Relaxed crystal structures

AcAlO3 (P63/mmc), relaxed in r2SCAN:
{"group": "P6_3/mmc", "cell": {"a": 5.483, "c": 9.065}, "sites": [["Ac", "2a", 0, 0, 0], ["Ac", "2c", "1/3", "2/3", 0.25], ["Al", "4f", "1/3", "2/3", 0.614], ["O", "6g", 0.5, 0, 0], ["O", "6h", 0.1775, 0.355, 0.75]]}

AcAlO3 (Pnma), relaxed in r2SCAN:
{"group": "Pnma", "cell": {"a": 4.316, "b": 5.545, "c": 12.681}, "sites": [["Ac", "4c", 0.241, 0.75, 0.5806], ["Al", "4c", 0.6906, 0.25, 0.6726], ["O", "4c", 0.7787, 0.25, 0.8086], ["O", "8d", 0.7484, 0.0025, 0.5877]]}
